Relaxed structures: I41/amd Sn(110) on R32 Ni3S2(10-11)

5 cells of Sn(110) on 4 of Ni3S2(10-11), with [1-10] along [1-10-1]; the film is strained by +1.1% and −2.6% in the plane and +0.9% along its normal. The learned potential PET-MAD placed the film on the substrate, for up to three pairs of terminations. DFT then relaxed up to 6 Å on each side of the interface, with the rest of the substrate held and the rest of the film rigid, and the same atoms of each slab alone.

The interface (Ni36S24Sn30), relaxed in r2SCAN+rVV10:
90
Lattice="-8.0427 0 0 3.9434 -8.0423 0 0 0 35.84" pbc="T T F"
S -3.084 -6.992 6.678
S 0.937 -6.992 6.678
S -3.045 -2.97 6.678
S 0.976 -2.97 6.678
Ni -1.083 -7.823 6.811
Ni 2.938 -7.823 6.811
Ni -5.066 -3.802 6.811
Ni -1.044 -3.802 6.811
Ni -3.001 -4.97 7.67
Ni 1.02 -4.97 7.67
Ni -6.984 -0.949 7.67
Ni -2.962 -0.949 7.67
S -4.999 -4.945 8.701
S -0.977 -4.945 8.701
S -4.96 -0.923 8.701
S -0.938 -0.923 8.701
Ni -3.978 -6.933 8.768
Ni 0.043 -6.933 8.768
Ni -3.939 -2.912 8.768
Ni 0.082 -2.912 8.768
Ni -1.045 -7.998 10.7
Ni 2.977 -7.998 10.7
S -3.033 -7.001 10.746
S 0.989 -7.001 10.746
Ni -5.027 -3.977 10.7
Ni -1.006 -3.977 10.7
S -2.994 -2.979 10.746
S 1.028 -2.979 10.746
Ni -3.005 -5.009 11.725
Ni 1.016 -5.009 11.725
Ni -6.988 -0.988 11.725
Ni -2.966 -0.988 11.725
S -5.027 -4.982 12.717
S -1.011 -4.998 12.704
Ni 0.003 -2.977 12.742
S -4.981 -0.967 12.705
S -0.977 -0.976 12.71
Ni -4.062 -6.987 12.753
Ni -0.029 -6.993 12.752
Ni -4.014 -2.967 12.767
Ni -1.069 -8.018 14.713
S -3.082 -7.03 14.727
Ni -5.068 -4.013 14.743
Ni -1.061 -4.027 14.698
S 0.974 -3.058 14.721
Ni -1.05 -0.013 14.707
S 0.919 -7.06 14.775
S -3.062 -3.008 14.79
Ni -7.048 -1.035 15.635
Ni 0.963 -5.091 15.785
Ni -3.04 -5.025 15.772
Ni -3.017 -1.036 15.888
S -5.111 -1.012 16.62
Ni -4.107 -7.042 16.727
S -5.054 -5.066 16.693
S -1.028 -4.978 16.712
Ni -0.032 -2.999 16.746
S -0.936 -0.988 16.744
Ni -4.227 -3.024 17.014
Ni -0.226 -7.069 17.058
Sn -2.991 -0.993 18.695
Sn -2.569 -7.164 18.776
Sn -6.473 -2.91 18.761
Sn -2.816 -4.081 18.926
Sn 1.174 -5.998 18.978
Sn 3.079 -7.642 20.755
Sn -0.88 -2.72 20.803
Sn -5.089 -1.1 20.846
Sn -4.931 -4.383 21.014
Sn -0.919 -5.942 21.055
Sn -3.089 -2.453 22.879
Sn 0.963 -7.362 22.959
Sn -3.127 -5.715 23.014
Sn 0.9 -4.054 22.982
Sn -7.132 -0.826 23.002
Sn -1.285 -7.646 25.015
Sn 2.752 -6.037 25.015
Sn -1.254 -4.429 25.015
Sn -5.26 -2.82 25.015
Sn -1.223 -1.212 25.015
Sn -3.286 -6.85 27.158
Sn 0.751 -5.241 27.158
Sn -3.255 -3.633 27.158
Sn 0.782 -2.024 27.158
Sn -3.224 -0.416 27.158
Sn 2.738 -7.655 29.173
Sn -1.268 -6.047 29.173
Sn -5.274 -4.438 29.173
Sn -1.237 -2.83 29.173
Sn -5.242 -1.221 29.173

The strained slab of I41/amd Sn(110) alone (Sn30), relaxed in r2SCAN+rVV10:
30
Lattice="-8.0427 0 0 3.9434 -8.0423 0 0 0 24" pbc="T T F"
Sn -2.773 -7.687 6.819
Sn 1.264 -6.078 6.819
Sn -2.742 -4.47 6.819
Sn 1.295 -2.862 6.819
Sn -2.711 -1.253 6.819
Sn 3.048 -7.673 8.76
Sn -0.958 -6.064 8.759
Sn -4.963 -4.456 8.76
Sn -0.926 -2.847 8.76
Sn -4.932 -1.239 8.759
Sn 0.974 -7.417 10.986
Sn -3.031 -5.808 10.986
Sn 1.006 -4.2 10.986
Sn -3 -2.591 10.986
Sn -7.006 -0.983 10.986
Sn -1.216 -7.707 13.005
Sn 2.821 -6.099 13.005
Sn -1.184 -4.491 13.005
Sn -5.19 -2.882 13.005
Sn -1.153 -1.274 13.005
Sn -3.216 -6.911 15.148
Sn 0.821 -5.303 15.148
Sn -3.185 -3.694 15.148
Sn 0.852 -2.086 15.148
Sn -3.154 -0.477 15.148
Sn 2.808 -7.717 17.163
Sn -1.198 -6.108 17.163
Sn -5.204 -4.5 17.163
Sn -1.167 -2.892 17.163
Sn -5.173 -1.283 17.163
